Relaxed structures from a DFT study of Pd on Cu's site at the 1/2⟨110⟩ edge dislocation in Cu (Fm-3m)

They can include metastable forms and reference structures, such as a clean host or a free molecule. Learned potentials proposed many of the starting structures, and made any amorphous part.

The defect in the dipole's cell (Cu743Pd), relaxed in PBEsol with the first 502 atoms held:
744
Lattice="39.2928 0 0 0.0652 24.6673 2.1821 0 0 8.7284" pbc="T T T"
Cu 12.999 1.242 0.629
Cu 15.63 1.194 0.639
Cu 18.799 7.198 0.646
Cu 26.096 0.787 0.714
Cu 28.706 0.751 0.716
Cu 31.32 0.75 0.717
Cu 33.928 0.782 0.716
Cu 23.487 0.863 0.704
Cu 36.534 0.855 0.705
Cu 20.872 0.974 0.684
Cu 39.145 0.963 0.687
Cu 18.251 1.096 0.66
Cu 4.413 7.314 0.707
Cu 16.393 7.328 0.745
Cu 6.801 7.376 0.841
Cu 14.007 7.36 0.882
Cu 9.194 7.347 0.952
Cu 11.606 7.337 0.968
Cu 11.69 3.262 1.247
Cu 1.09 3.043 1.344
Cu 19.637 3.057 1.338
Cu 3.714 3.163 1.313
Cu 6.355 3.248 1.277
Cu 14.358 3.248 1.267
Cu 17.007 3.177 1.303
Cu 9.016 3.266 1.251
Cu 25.071 9.005 1.345
Cu 27.552 8.967 1.328
Cu 30.038 8.955 1.322
Cu 32.524 8.962 1.328
Cu 35.009 8.998 1.342
Cu 27.433 2.8 1.384
Cu 30.016 2.782 1.385
Cu 32.599 2.797 1.386
Cu 35.184 2.846 1.381
Cu 22.25 2.94 1.364
Cu 24.846 2.852 1.379
Cu 37.776 2.931 1.367
Cu 22.6 9.085 1.366
Cu 37.483 9.075 1.36
Cu 0.648 9.191 1.385
Cu 20.147 9.207 1.397
Cu 17.708 9.346 1.448
Cu 25.18 15.216 1.362
Cu 34.923 15.206 1.37
Cu 22.742 15.31 1.433
Cu 15.269 9.433 1.52
Cu 20.303 15.45 1.482
Cu 17.848 15.568 1.511
Cu 12.832 9.444 1.587
Cu 10.356 5.27 1.825
Cu 13.034 5.269 1.841
Cu 4.961 5.233 1.935
Cu 15.742 5.24 1.909
Cu 7.671 5.276 1.856
Cu 28.846 17.306 1.912
Cu 31.258 17.299 1.918
Cu 21.044 5.02 2.031
Cu 38.989 5.01 2.039
Cu 2.3 5.124 2.001
Cu 18.425 5.138 1.986
Cu 26.448 17.282 2.005
Cu 33.654 17.268 2.021
Cu 28.745 4.833 2.072
Cu 31.298 4.831 2.073
Cu 23.625 4.925 2.056
Cu 26.189 4.862 2.068
Cu 33.853 4.858 2.071
Cu 36.414 4.918 2.061
Cu 28.811 11.034 2.053
Cu 31.277 11.031 2.054
Cu 33.744 11.046 2.075
Cu 23.883 11.112 2.106
Cu 26.346 11.054 2.075
Cu 36.209 11.102 2.103
Cu 21.429 11.22 2.137
Cu 24.061 17.325 2.143
Cu 18.982 11.357 2.171
Cu 16.533 11.468 2.212
Cu 21.652 17.459 2.234
Cu 27.432 23.404 2.246
Cu 30.076 23.39 2.249
Cu 32.718 23.4 2.246
Cu 24.803 23.457 2.235
Cu 35.344 23.451 2.234
Cu 22.181 23.559 2.213
Cu 19.561 23.681 2.189
Cu 16.947 23.789 2.17
Cu 19.193 17.585 2.266
Cu 14.316 1.224 2.814
Cu 16.941 1.15 2.831
Cu 24.998 6.94 2.784
Cu 27.512 6.899 2.781
Cu 30.03 6.886 2.78
Cu 32.547 6.896 2.782
Cu 35.064 6.934 2.784
Cu 22.495 7.017 2.787
Cu 37.572 7.008 2.784
Cu 0.765 7.115 2.794
Cu 20.02 7.13 2.805
Cu 3.209 7.248 2.841
Cu 25.143 13.148 2.826
Cu 27.597 13.119 2.782
Cu 30.048 13.114 2.764
Cu 32.5 13.112 2.784
Cu 34.956 13.138 2.828
Cu 30.013 0.746 2.898
Cu 24.791 0.82 2.893
Cu 27.4 0.765 2.898
Cu 32.625 0.761 2.899
Cu 35.231 0.814 2.894
Cu 22.18 0.915 2.877
Cu 37.838 0.906 2.879
Cu 19.562 1.036 2.854
Cu 17.591 7.269 2.869
Cu 22.69 13.235 2.871
Cu 20.244 13.369 2.907
Cu 17.794 13.494 2.938
Cu 5.608 7.36 2.953
Cu 15.2 7.36 2.996
Cu 20.692 19.578 3.042
Cu 18.099 19.684 3.009
Cu 12.81 7.347 3.118
Cu 7.995 7.365 3.088
Cu 23.334 19.458 3.099
Cu 10.399 7.336 3.155
Cu 26.039 19.384 3.182
Cu 28.735 19.375 3.229
Cu 31.409 19.37 3.226
Cu 34.108 19.375 3.173
Cu 7.683 3.263 3.444
Cu 10.353 3.264 3.428
Cu 13.026 3.259 3.437
Cu 20.946 2.996 3.534
Cu 39.077 2.984 3.539
Cu 2.4 3.104 3.512
Cu 18.324 3.12 3.504
Cu 5.032 3.214 3.477
Cu 15.685 3.222 3.467
Cu 23.833 9.04 3.537
Cu 26.311 8.982 3.518
Cu 28.795 8.958 3.506
Cu 31.281 8.956 3.506
Cu 33.767 8.975 3.517
Cu 36.248 9.031 3.533
Cu 26.4 15.2 3.506
Cu 28.835 15.202 3.456
Cu 31.267 15.197 3.458
Cu 33.703 15.189 3.514
Cu 26.14 2.821 3.565
Cu 28.725 2.787 3.567
Cu 31.308 2.786 3.568
Cu 33.891 2.817 3.567
Cu 23.549 2.892 3.555
Cu 36.479 2.884 3.558
Cu 21.371 9.142 3.562
Cu 38.715 9.129 3.553
Cu 18.926 9.278 3.602
Cu 36.143 15.245 3.589
Cu 23.96 15.253 3.582
Cu 21.523 15.38 3.643
Cu 14.05 9.445 3.74
Cu 16.489 9.4 3.664
Cu 19.077 15.513 3.68
Cu 16.613 15.611 3.704
Cu 22.108 21.536 3.732
Cu 19.487 21.659 3.703
Cu 16.885 21.76 3.683
Cu 24.745 21.429 3.769
Cu 27.402 21.386 3.801
Cu 30.075 21.38 3.811
Cu 32.746 21.379 3.798
Cu 35.399 21.422 3.766
Cu 9.018 5.274 4.016
Cu 11.693 5.269 4.009
Cu 17.093 5.196 4.133
Cu 6.315 5.265 4.074
Cu 14.385 5.262 4.051
Cu 27.644 17.294 4.13
Cu 30.053 17.308 4.084
Cu 32.459 17.282 4.141
Cu 24.909 4.889 4.246
Cu 35.132 4.884 4.25
Cu 22.338 4.968 4.228
Cu 37.699 4.961 4.234
Cu 0.993 5.065 4.204
Cu 19.741 5.077 4.194
Cu 3.622 5.183 4.154
Cu 27.579 11.041 4.244
Cu 30.044 11.031 4.232
Cu 32.511 11.035 4.245
Cu 27.468 4.844 4.253
Cu 30.021 4.828 4.255
Cu 32.575 4.841 4.255
Cu 25.114 11.077 4.273
Cu 34.978 11.068 4.271
Cu 37.438 11.149 4.3
Cu 22.654 11.16 4.304
Cu 20.205 11.288 4.336
Cu 25.255 17.287 4.257
Cu 34.846 17.277 4.274
Cu 15.642 23.831 4.346
Cu 17.758 11.419 4.373
Cu 15.305 11.501 4.418
Cu 22.862 17.388 4.38
Cu 20.428 17.526 4.438
Cu 26.115 23.425 4.424
Cu 28.753 23.394 4.43
Cu 31.399 23.391 4.43
Cu 34.033 23.419 4.424
Cu 23.492 23.503 4.407
Cu 36.653 23.495 4.406
Cu 20.87 23.62 4.383
Cu 18.253 23.739 4.361
Cu 17.949 17.636 4.453
Cu 20.872 0.974 5.048
Cu 18.251 1.096 5.024
Cu 12.999 1.242 4.993
Cu 15.63 1.194 5.003
Cu 26.254 6.915 4.964
Cu 28.771 6.889 4.962
Cu 31.288 6.888 4.963
Cu 33.806 6.911 4.966
Cu 23.744 6.974 4.967
Cu 36.32 6.966 4.966
Cu 21.253 7.069 4.975
Cu 38.819 7.058 4.969
Cu 1.993 7.179 4.992
Cu 18.799 7.198 5.011
Cu 26.37 13.128 4.984
Cu 28.823 13.116 4.951
Cu 31.274 13.112 4.952
Cu 33.728 13.119 4.987
Cu 23.916 13.183 5.031
Cu 36.183 13.174 5.033
Cu 26.096 0.787 5.079
Cu 28.706 0.751 5.08
Cu 31.32 0.75 5.081
Cu 33.928 0.782 5.08
Cu 23.487 0.863 5.068
Cu 36.534 0.855 5.07
Cu 39.145 0.963 5.051
Cu 4.413 7.314 5.071
Cu 16.393 7.328 5.109
Cu 21.467 13.3 5.072
Cu 19.02 13.436 5.105
Cu 16.565 13.54 5.136
Cu 6.801 7.376 5.206
Cu 14.007 7.36 5.246
Cu 22.005 19.517 5.248
Cu 19.391 19.634 5.205
Cu 16.812 19.727 5.182
Cu 9.194 7.347 5.316
Cu 11.606 7.337 5.332
Cu 24.681 19.411 5.322
Cu 35.464 19.403 5.313
Cu 27.392 19.376 5.395
Cu 30.071 19.374 5.415
Cu 32.754 19.367 5.389
Cu 6.355 3.248 5.641
Cu 14.358 3.248 5.632
Cu 9.016 3.266 5.615
Cu 11.69 3.262 5.612
Cu 30.051 15.202 5.632
Cu 27.433 2.8 5.749
Cu 35.184 2.846 5.746
Cu 22.25 2.94 5.728
Cu 24.846 2.852 5.743
Cu 37.776 2.931 5.731
Cu 1.09 3.043 5.708
Cu 19.637 3.057 5.702
Cu 3.714 3.163 5.677
Cu 17.007 3.177 5.668
Cu 25.071 9.005 5.709
Cu 27.552 8.967 5.693
Cu 30.038 8.955 5.686
Cu 32.524 8.962 5.692
Cu 35.009 8.998 5.707
Cu 22.6 9.085 5.73
Cu 37.483 9.075 5.724
Cu 25.18 15.216 5.727
Cu 27.619 15.199 5.657
Cu 32.484 15.189 5.662
Cu 34.923 15.206 5.734
Cu 30.016 2.782 5.75
Cu 32.599 2.797 5.75
Cu 0.648 9.191 5.75
Cu 20.147 9.207 5.761
Cu 17.708 9.346 5.812
Cu 22.742 15.31 5.798
Cu 20.303 15.45 5.846
Cu 15.269 9.433 5.884
Cu 17.848 15.568 5.875
Cu 23.424 21.477 5.933
Cu 20.795 21.598 5.898
Cu 18.184 21.713 5.874
Cu 12.832 9.444 5.951
Cu 26.071 21.399 5.969
Cu 28.737 21.382 5.991
Cu 31.411 21.378 5.99
Cu 34.075 21.391 5.966
Cu 7.671 5.276 6.22
Cu 10.356 5.27 6.189
Cu 13.034 5.268 6.205
Cu 18.425 5.138 6.35
Cu 4.961 5.233 6.299
Cu 15.742 5.24 6.273
Cu 28.846 17.306 6.276
Cu 31.258 17.299 6.282
Cu 28.745 4.833 6.436
Cu 31.298 4.831 6.437
Cu 23.625 4.925 6.421
Cu 26.189 4.862 6.432
Cu 33.853 4.858 6.435
Cu 36.414 4.918 6.425
Cu 21.044 5.02 6.395
Cu 38.989 5.01 6.403
Cu 2.3 5.124 6.365
Cu 28.811 11.034 6.417
Cu 31.277 11.031 6.418
Cu 33.744 11.046 6.439
Cu 26.346 11.054 6.439
Cu 26.448 17.282 6.369
Cu 33.654 17.268 6.385
Cu 23.883 11.112 6.471
Cu 36.209 11.102 6.468
Cu 21.429 11.22 6.501
Cu 18.982 11.357 6.535
Cu 24.061 17.325 6.507
Cu 16.947 23.789 6.534
Cu 16.533 11.468 6.577
Cu 21.652 17.459 6.599
Cu 19.193 17.585 6.631
Cu 27.432 23.404 6.61
Cu 30.076 23.39 6.613
Cu 32.718 23.4 6.61
Cu 24.803 23.457 6.599
Cu 35.344 23.451 6.598
Cu 22.181 23.559 6.577
Cu 19.561 23.681 6.553
Cu 24.998 6.94 7.148
Cu 27.512 6.899 7.145
Cu 30.03 6.886 7.144
Cu 32.547 6.896 7.146
Cu 35.064 6.934 7.148
Cu 37.572 7.008 7.148
Cu 27.597 13.119 7.146
Cu 30.049 13.114 7.128
Cu 32.5 13.112 7.148
Cu 22.18 0.915 7.241
Cu 37.838 0.906 7.243
Cu 19.562 1.036 7.218
Cu 14.316 1.224 7.178
Cu 16.941 1.15 7.195
Cu 22.495 7.017 7.151
Cu 0.765 7.115 7.157
Cu 20.02 7.13 7.168
Cu 3.209 7.248 7.204
Cu 17.591 7.269 7.233
Cu 25.143 13.148 7.19
Cu 34.956 13.138 7.192
Cu 22.69 13.235 7.235
Cu 30.013 0.746 7.262
Cu 24.791 0.82 7.256
Cu 27.4 0.765 7.262
Cu 32.625 0.761 7.263
Cu 35.231 0.814 7.258
Cu 5.608 7.36 7.316
Cu 20.244 13.369 7.271
Cu 17.794 13.494 7.303
Cu 15.2 7.36 7.36
Cu 20.692 19.578 7.406
Cu 18.099 19.684 7.374
Cu 10.399 7.336 7.519
Cu 12.809 7.347 7.482
Cu 7.995 7.365 7.452
Cu 26.039 19.384 7.546
Cu 34.108 19.375 7.537
Cu 23.334 19.458 7.463
Cu 28.735 19.375 7.593
Cu 31.409 19.37 7.59
Cu 5.032 3.214 7.841
Cu 15.685 3.222 7.83
Cu 7.683 3.263 7.808
Cu 10.353 3.264 7.792
Cu 13.026 3.259 7.801
Cu 28.835 15.202 7.82
Cu 31.267 15.197 7.823
Cu 26.14 2.821 7.929
Cu 28.725 2.787 7.931
Cu 31.308 2.786 7.932
Cu 33.891 2.817 7.931
Cu 23.549 2.892 7.919
Cu 36.479 2.884 7.921
Cu 20.946 2.996 7.898
Cu 39.077 2.984 7.902
Cu 2.4 3.104 7.875
Cu 18.324 3.12 7.868
Cu 23.833 9.04 7.901
Cu 26.311 8.982 7.882
Cu 28.795 8.958 7.869
Cu 31.281 8.956 7.869
Cu 33.767 8.975 7.881
Cu 36.248 9.031 7.896
Cu 21.371 9.142 7.926
Cu 38.715 9.129 7.917
Cu 26.4 15.2 7.871
Cu 33.703 15.189 7.878
Cu 23.96 15.253 7.947
Cu 18.926 9.278 7.965
Cu 16.489 9.4 8.028
Cu 36.143 15.245 7.954
Cu 21.523 15.379 8.007
Cu 19.077 15.513 8.045
Cu 16.885 21.76 8.048
Cu 14.05 9.445 8.104
Cu 16.613 15.611 8.069
Cu 24.745 21.429 8.134
Cu 35.399 21.422 8.13
Cu 22.108 21.536 8.097
Cu 19.487 21.659 8.067
Cu 27.402 21.386 8.165
Cu 30.075 21.38 8.176
Cu 32.746 21.379 8.162
Cu 6.315 5.265 8.438
Cu 9.018 5.274 8.38
Cu 11.693 5.269 8.373
Cu 14.385 5.262 8.414
Cu 30.053 17.308 8.448
Cu 3.622 5.183 8.518
Cu 17.093 5.196 8.497
Cu 27.644 17.294 8.494
Cu 32.459 17.282 8.506
Cu 27.468 4.844 8.616
Cu 30.021 4.828 8.618
Cu 32.575 4.841 8.619
Cu 24.909 4.889 8.609
Cu 35.132 4.884 8.613
Cu 22.338 4.968 8.592
Cu 37.699 4.961 8.597
Cu 0.993 5.065 8.568
Cu 19.741 5.077 8.558
Cu 27.579 11.041 8.608
Cu 30.044 11.031 8.596
Cu 32.511 11.035 8.608
Cu 25.114 11.077 8.637
Cu 34.978 11.068 8.635
Cu 25.255 17.287 8.622
Cu 34.846 17.277 8.638
Cu 37.438 11.149 8.663
Cu 22.654 11.16 8.668
Cu 20.205 11.288 8.699
Cu 17.758 11.419 8.737
Cu 22.862 17.388 8.744
Cu 20.87 23.62 8.748
Cu 18.253 23.739 8.725
Cu 15.642 23.831 8.711
Cu 15.305 11.501 8.782
Cu 20.428 17.526 8.803
Cu 17.949 17.636 8.818
Cu 26.115 23.425 8.789
Cu 28.753 23.394 8.795
Cu 31.399 23.391 8.795
Cu 34.033 23.419 8.789
Cu 23.492 23.503 8.771
Cu 36.653 23.495 8.771
Cu 26.254 6.915 9.328
Cu 28.771 6.889 9.326
Cu 31.288 6.888 9.327
Cu 33.806 6.911 9.329
Cu 23.744 6.974 9.331
Cu 36.32 6.966 9.33
Cu 21.253 7.069 9.338
Cu 38.819 7.058 9.332
Cu 26.37 13.128 9.349
Cu 28.823 13.116 9.315
Cu 31.274 13.112 9.317
Cu 1.993 7.179 9.356
Cu 33.728 13.119 9.352
Cu 23.916 13.183 9.396
Cu 36.183 13.174 9.398
Cu 21.467 13.3 9.436
Cu 19.02 13.436 9.47
Cu 16.565 13.54 9.501
Cu 16.812 19.727 9.546
Cu 22.005 19.517 9.613
Cu 19.391 19.634 9.57
Cu 24.681 19.411 9.687
Cu 35.464 19.403 9.677
Cu 27.392 19.376 9.76
Cu 30.071 19.374 9.78
Cu 32.754 19.367 9.753
Cu 27.619 15.199 10.022
Cu 30.051 15.202 9.997
Cu 32.484 15.189 10.027
Cu 18.184 21.713 10.239
Cu 26.071 21.399 10.334
Cu 34.075 21.391 10.331
Cu 23.424 21.477 10.297
Cu 20.795 21.598 10.263
Cu 28.737 21.382 10.356
Cu 31.411 21.378 10.355
Cu 5.088 1.187 0.641
Cu 7.713 1.242 0.628
Cu 10.354 1.254 0.626
Cu 2.469 1.083 0.664
Cu 3.089 9.328 1.431
Cu 37.36 15.303 1.439
Cu 5.526 9.43 1.5
Cu 0.506 15.439 1.486
Cu 2.96 15.558 1.512
Cu 5.435 15.635 1.543
Cu 15.377 15.643 1.531
Cu 12.896 15.679 1.547
Cu 10.4 9.442 1.608
Cu 7.966 9.453 1.574
Cu 7.924 15.675 1.558
Cu 10.412 15.688 1.552
Cu 38.664 11.207 2.132
Cu 1.817 11.341 2.164
Cu 4.265 11.46 2.204
Cu 36.039 17.319 2.158
Cu 38.451 17.452 2.244
Cu 37.961 23.55 2.214
Cu 1.285 23.671 2.191
Cu 3.9 23.779 2.17
Cu 6.506 23.859 2.155
Cu 9.114 23.893 2.156
Cu 11.729 23.896 2.16
Cu 14.34 23.863 2.161
Cu 6.72 11.518 2.253
Cu 9.175 11.532 2.287
Cu 11.626 11.527 2.29
Cu 14.078 11.518 2.259
Cu 1.617 17.576 2.271
Cu 4.11 17.67 2.275
Cu 6.637 17.729 2.275
Cu 14.193 17.732 2.275
Cu 16.701 17.678 2.273
Cu 9.168 17.755 2.277
Cu 11.681 17.756 2.278
Cu 3.778 1.139 2.834
Cu 6.399 1.222 2.815
Cu 9.032 1.253 2.808
Cu 11.678 1.251 2.809
Cu 1.16 1.023 2.858
Cu 37.407 13.225 2.871
Cu 0.559 13.356 2.906
Cu 3.007 13.481 2.937
Cu 5.469 13.566 2.972
Cu 7.937 13.603 2.999
Cu 10.406 13.61 3.006
Cu 12.871 13.603 2.996
Cu 15.335 13.572 2.969
Cu 0.144 19.568 3.039
Cu 2.732 19.676 3.01
Cu 5.303 19.758 2.979
Cu 7.868 19.804 2.973
Cu 10.423 19.817 2.987
Cu 12.975 19.804 2.988
Cu 15.531 19.761 2.994
Cu 36.805 19.451 3.093
Cu 1.869 9.259 3.587
Cu 4.306 9.387 3.644
Cu 38.577 15.37 3.647
Cu 6.747 9.449 3.72
Cu 1.729 15.502 3.683
Cu 4.191 15.599 3.705
Cu 6.678 15.662 3.728
Cu 9.173 15.681 3.733
Cu 11.656 15.685 3.733
Cu 14.138 15.665 3.722
Cu 38.031 21.528 3.732
Cu 1.353 21.649 3.704
Cu 3.956 21.752 3.681
Cu 6.545 21.831 3.663
Cu 14.298 21.828 3.675
Cu 9.129 21.857 3.669
Cu 11.714 21.859 3.673
Cu 9.184 9.446 3.779
Cu 11.616 9.44 3.786
Cu 0.594 11.272 4.329
Cu 5.202 23.827 4.343
Cu 7.81 23.884 4.337
Cu 10.421 23.898 4.34
Cu 13.034 23.883 4.342
Cu 3.039 11.403 4.365
Cu 5.491 11.492 4.409
Cu 37.239 17.383 4.391
Cu 0.382 17.516 4.444
Cu 5.357 17.703 4.425
Cu 7.918 17.745 4.425
Cu 39.271 23.61 4.384
Cu 2.594 23.728 4.361
Cu 7.949 11.524 4.454
Cu 10.402 11.526 4.475
Cu 12.852 11.524 4.461
Cu 2.859 17.626 4.454
Cu 12.938 17.747 4.458
Cu 15.448 17.709 4.456
Cu 10.427 17.757 4.457
Cu 2.468 1.084 5.028
Cu 5.088 1.188 5.005
Cu 7.713 1.244 4.992
Cu 10.355 1.256 4.99
Cu 38.629 13.289 5.072
Cu 1.781 13.421 5.104
Cu 4.234 13.523 5.134
Cu 6.586 19.814 5.141
Cu 6.703 13.58 5.164
Cu 9.175 13.601 5.185
Cu 11.64 13.607 5.187
Cu 14.103 13.592 5.167
Cu 38.13 19.508 5.244
Cu 1.443 19.624 5.204
Cu 4.022 19.718 5.177
Cu 9.143 19.812 5.164
Cu 11.698 19.813 5.168
Cu 14.251 19.786 5.172
Cu 3.088 9.326 5.795
Cu 37.359 15.303 5.804
Cu 0.503 15.439 5.849
Cu 7.841 21.856 5.849
Cu 5.526 9.429 5.864
Cu 7.967 9.451 5.938
Cu 2.954 15.554 5.878
Cu 5.42 15.605 5.888
Cu 7.939 15.645 5.904
Cu 15.378 15.643 5.896
Cu 10.418 15.684 5.918
Cu 12.899 15.678 5.91
Cu 36.717 21.47 5.93
Cu 39.341 21.589 5.898
Cu 2.657 21.704 5.873
Cu 5.248 21.802 5.855
Cu 13.005 21.848 5.855
Cu 15.591 21.799 5.86
Cu 10.421 21.863 5.853
Cu 10.4 9.44 5.972
Cu 38.664 11.208 6.496
Cu 1.818 11.341 6.529
Cu 36.038 17.319 6.522
Cu 3.897 23.784 6.534
Cu 6.506 23.862 6.521
Cu 9.117 23.898 6.521
Cu 11.728 23.895 6.523
Cu 14.339 23.863 6.525
Cu 4.264 11.456 6.569
Cu 6.72 11.515 6.615
Cu 14.078 11.518 6.624
Cu 38.449 17.452 6.608
Cu 1.61 17.576 6.635
Cu 4.08 17.67 6.639
Pd 6.637 17.733 6.64
Cu 14.195 17.732 6.64
Cu 16.701 17.677 6.637
Cu 9.198 17.756 6.641
Cu 11.687 17.756 6.642
Cu 37.962 23.55 6.577
Cu 1.287 23.67 6.555
Cu 9.176 11.527 6.652
Cu 11.625 11.528 6.655
Cu 1.159 1.024 7.223
Cu 3.778 1.14 7.199
Cu 6.399 1.222 7.179
Cu 9.032 1.253 7.173
Cu 11.679 1.253 7.174
Cu 37.407 13.226 7.236
Cu 0.56 13.357 7.271
Cu 3.01 13.484 7.303
Cu 5.468 13.558 7.335
Cu 15.335 13.572 7.334
Cu 10.431 19.822 7.349
Cu 7.939 13.594 7.362
Cu 10.404 13.612 7.372
Cu 12.87 13.604 7.361
Cu 0.141 19.569 7.405
Cu 2.724 19.679 7.372
Cu 5.279 19.788 7.365
Cu 7.89 19.839 7.359
Cu 12.978 19.805 7.353
Cu 15.532 19.761 7.357
Cu 36.804 19.451 7.456
Cu 1.87 9.259 7.952
Cu 4.307 9.387 8.009
Cu 38.579 15.372 8.012
Cu 1.732 15.504 8.048
Cu 3.946 21.762 8.049
Cu 6.544 21.834 8.035
Cu 14.298 21.829 8.039
Cu 9.139 21.87 8.037
Cu 11.717 21.862 8.038
Cu 6.747 9.449 8.085
Cu 9.184 9.446 8.144
Cu 4.199 15.606 8.071
Cu 6.68 15.631 8.112
Cu 9.165 15.688 8.099
Cu 11.653 15.687 8.098
Cu 14.136 15.665 8.086
Cu 38.03 21.529 8.096
Cu 1.35 21.651 8.068
Cu 11.616 9.441 8.15
Cu 0.595 11.273 8.694
Cu 3.041 11.406 8.73
Cu 39.27 23.611 8.749
Cu 2.59 23.732 8.728
Cu 5.201 23.829 8.708
Cu 7.81 23.885 8.702
Cu 10.424 23.903 8.706
Cu 13.035 23.884 8.706
Cu 5.492 11.494 8.775
Cu 7.949 11.525 8.82
Cu 10.401 11.53 8.84
Cu 12.851 11.525 8.825
Cu 37.239 17.383 8.756
Cu 0.381 17.517 8.809
Cu 2.858 17.628 8.823
Cu 12.938 17.748 8.824
Cu 15.448 17.709 8.821
Cu 10.427 17.76 8.826
Cu 5.355 17.704 8.853
Cu 7.919 17.747 8.854
Cu 38.63 13.289 9.436
Cu 1.783 13.423 9.469
Cu 4.239 13.533 9.5
Cu 6.703 13.583 9.536
Cu 14.103 13.592 9.531
Cu 4.012 19.724 9.546
Cu 6.587 19.783 9.525
Cu 9.153 19.819 9.533
Cu 11.701 19.815 9.534
Cu 14.253 19.787 9.536
Cu 9.17 13.612 9.551
Cu 11.637 13.61 9.551
Cu 38.127 19.509 9.609
Cu 1.44 19.625 9.57
Cu 2.652 21.706 10.24
Cu 5.25 21.794 10.216
Cu 7.838 21.847 10.211
Cu 13.007 21.849 10.221
Cu 15.591 21.799 10.225
Cu 10.425 21.865 10.22
Cu 36.716 21.47 10.295
Cu 39.339 21.59 10.263
